Relaxed structures: Fm-3m Al(110) on P-3m1 ZrTe2(0001)

10 cells of Al(110) on 8 of ZrTe2(0001), with [001] along [11-20]; the film is strained by +0.3% and −1.8% in the plane and +0.8% along its normal. The learned potential PET-MAD placed the film on the substrate, for up to three pairs of terminations. DFT then relaxed up to 6 Å on each side of the interface, with the rest of the substrate held and the rest of the film rigid, and the same atoms of each slab alone.

The interface (Al90Te32Zr16), relaxed in r2SCAN+rVV10:
138
Lattice="7.977 0 0 0 13.8166 0 0 0 38.4" pbc="T T F"
Te 1.988 1.147 7.132
Te 5.976 1.147 7.132
Te 3.982 4.601 7.132
Te 7.971 4.601 7.132
Te 1.988 8.055 7.132
Te 5.976 8.055 7.132
Te 3.982 11.509 7.132
Te 7.971 11.509 7.132
Zr 1.981 3.439 8.9
Zr 5.97 3.439 8.9
Zr 3.975 6.893 8.9
Zr 7.964 6.893 8.9
Zr 1.981 10.347 8.9
Zr 5.97 10.347 8.9
Zr 3.975 13.801 8.9
Zr 7.964 13.801 8.9
Te 3.977 2.299 10.662
Te 7.965 2.299 10.662
Te 1.982 5.753 10.662
Te 5.971 5.753 10.662
Te 3.977 9.207 10.662
Te 7.965 9.207 10.662
Te 1.982 12.662 10.662
Te 5.971 12.662 10.662
Te 1.98 1.174 13.781
Te 5.969 1.174 13.781
Te 3.974 4.662 13.759
Te 7.963 4.662 13.759
Te 1.98 8.1 13.842
Te 5.969 8.1 13.842
Te 3.974 11.498 13.813
Te 7.963 11.498 13.813
Zr 1.98 3.526 15.498
Zr 5.969 3.525 15.498
Zr 3.975 13.815 15.513
Zr 7.964 13.815 15.513
Zr 3.975 6.92 15.561
Zr 7.963 6.92 15.561
Zr 1.98 10.413 15.606
Zr 5.969 10.413 15.606
Te 3.974 2.348 17.26
Te 7.963 2.348 17.26
Te 1.98 5.76 17.376
Te 5.969 5.76 17.376
Te 3.974 9.246 17.403
Te 7.963 9.246 17.403
Te 1.98 12.749 17.376
Te 5.969 12.749 17.376
Al 3.976 2.41 20.026
Al 7.964 2.41 20.026
Al 3.976 5.215 20.074
Al 7.964 5.215 20.074
Al 3.975 7.95 20.137
Al 7.964 7.95 20.137
Al 3.976 13.422 20.084
Al 7.964 13.422 20.084
Al 3.975 10.705 20.161
Al 7.964 10.705 20.161
Al 1.981 1.03 21.355
Al 5.97 1.03 21.355
Al 1.981 3.79 21.366
Al 5.97 3.79 21.366
Al 1.981 9.323 21.427
Al 5.97 9.323 21.427
Al 1.981 6.564 21.456
Al 5.97 6.564 21.456
Al 1.981 12.084 21.481
Al 5.97 12.084 21.481
Al 3.975 2.413 22.885
Al 7.964 2.413 22.885
Al 3.975 5.162 22.912
Al 7.964 5.162 22.912
Al 3.975 7.935 22.948
Al 7.964 7.935 22.948
Al 3.975 13.485 22.92
Al 7.964 13.485 22.92
Al 3.975 10.706 22.958
Al 7.964 10.706 22.958
Al 1.981 1.042 24.328
Al 5.97 1.042 24.328
Al 1.981 3.789 24.326
Al 5.969 3.789 24.326
Al 1.981 6.541 24.347
Al 5.969 6.541 24.347
Al 1.981 12.098 24.349
Al 5.969 12.098 24.349
Al 1.981 9.318 24.357
Al 5.969 9.318 24.357
Al 3.975 2.413 25.827
Al 7.964 2.413 25.827
Al 3.975 5.176 25.827
Al 7.964 5.176 25.827
Al 3.975 7.939 25.827
Al 7.964 7.939 25.827
Al 3.975 10.703 25.827
Al 7.964 10.703 25.827
Al 3.975 13.466 25.827
Al 7.964 13.466 25.827
Al 1.98 1.028 27.274
Al 5.968 1.028 27.274
Al 1.98 3.791 27.274
Al 5.968 3.791 27.274
Al 1.98 6.555 27.274
Al 5.968 6.555 27.274
Al 1.98 9.318 27.274
Al 5.968 9.318 27.274
Al 1.98 12.081 27.274
Al 5.968 12.081 27.274
Al 3.976 2.407 28.654
Al 7.964 2.407 28.654
Al 3.976 5.17 28.654
Al 7.964 5.17 28.654
Al 3.976 7.934 28.654
Al 7.964 7.934 28.654
Al 3.976 10.697 28.654
Al 7.964 10.697 28.654
Al 3.976 13.46 28.654
Al 7.964 13.46 28.654
Al 1.982 1.019 30.131
Al 5.97 1.019 30.131
Al 1.982 3.783 30.131
Al 5.97 3.783 30.131
Al 1.982 6.546 30.131
Al 5.97 6.546 30.131
Al 1.982 9.309 30.131
Al 5.97 9.309 30.131
Al 1.982 12.073 30.131
Al 5.97 12.073 30.131
Al 3.977 2.399 31.465
Al 7.966 2.399 31.465
Al 3.977 5.162 31.465
Al 7.966 5.162 31.465
Al 3.977 7.925 31.465
Al 7.966 7.925 31.465
Al 3.977 10.689 31.465
Al 7.966 10.689 31.465
Al 3.977 13.452 31.465
Al 7.966 13.452 31.465

The strained slab of Fm-3m Al(110) alone (Al90), relaxed in r2SCAN+rVV10:
90
Lattice="7.977 0 0 0 13.8166 0 0 0 25.6" pbc="T T F"
Al 3.978 2.421 7.108
Al 7.967 2.421 7.108
Al 3.978 5.184 7.108
Al 7.967 5.184 7.108
Al 3.978 7.948 7.108
Al 7.967 7.948 7.108
Al 3.978 10.711 7.108
Al 7.967 10.711 7.108
Al 3.978 13.474 7.108
Al 7.967 13.474 7.108
Al 1.984 1.04 8.421
Al 5.972 1.04 8.421
Al 1.984 3.803 8.421
Al 5.972 3.803 8.421
Al 1.984 6.566 8.421
Al 5.972 6.566 8.421
Al 1.984 9.33 8.421
Al 5.972 9.33 8.421
Al 1.984 12.093 8.421
Al 5.972 12.093 8.421
Al 3.978 2.423 9.906
Al 7.967 2.423 9.906
Al 3.978 5.186 9.906
Al 7.967 5.186 9.906
Al 3.978 7.949 9.906
Al 7.967 7.949 9.906
Al 3.978 10.713 9.906
Al 7.967 10.713 9.906
Al 3.978 13.476 9.906
Al 7.967 13.476 9.906
Al 1.984 1.042 11.318
Al 5.972 1.042 11.318
Al 1.984 3.805 11.318
Al 5.972 3.805 11.318
Al 1.984 6.569 11.318
Al 5.972 6.569 11.318
Al 1.984 9.332 11.318
Al 5.972 9.332 11.318
Al 1.984 12.095 11.318
Al 5.972 12.095 11.318
Al 3.978 2.426 12.791
Al 7.967 2.426 12.791
Al 3.978 5.189 12.791
Al 7.967 5.189 12.791
Al 3.978 7.952 12.791
Al 7.967 7.952 12.791
Al 3.978 10.716 12.791
Al 7.967 10.716 12.791
Al 3.978 13.479 12.791
Al 7.967 13.479 12.791
Al 1.983 1.041 14.239
Al 5.971 1.041 14.239
Al 1.983 3.804 14.239
Al 5.971 3.804 14.239
Al 1.983 6.568 14.239
Al 5.971 6.568 14.239
Al 1.983 9.331 14.239
Al 5.971 9.331 14.239
Al 1.983 12.094 14.239
Al 5.971 12.094 14.239
Al 3.979 2.42 15.618
Al 7.967 2.42 15.618
Al 3.979 5.184 15.618
Al 7.967 5.184 15.618
Al 3.979 7.947 15.618
Al 7.967 7.947 15.618
Al 3.979 10.71 15.618
Al 7.967 10.71 15.618
Al 3.979 13.473 15.618
Al 7.967 13.473 15.618
Al 1.985 1.032 17.096
Al 5.973 1.032 17.096
Al 1.985 3.796 17.096
Al 5.973 3.796 17.096
Al 1.985 6.559 17.096
Al 5.973 6.559 17.096
Al 1.985 9.322 17.096
Al 5.973 9.322 17.096
Al 1.985 12.086 17.096
Al 5.973 12.086 17.096
Al 3.98 2.412 18.43
Al 7.969 2.412 18.43
Al 3.98 5.175 18.43
Al 7.969 5.175 18.43
Al 3.98 7.938 18.43
Al 7.969 7.938 18.43
Al 3.98 10.702 18.43
Al 7.969 10.702 18.43
Al 3.98 13.465 18.43
Al 7.969 13.465 18.43
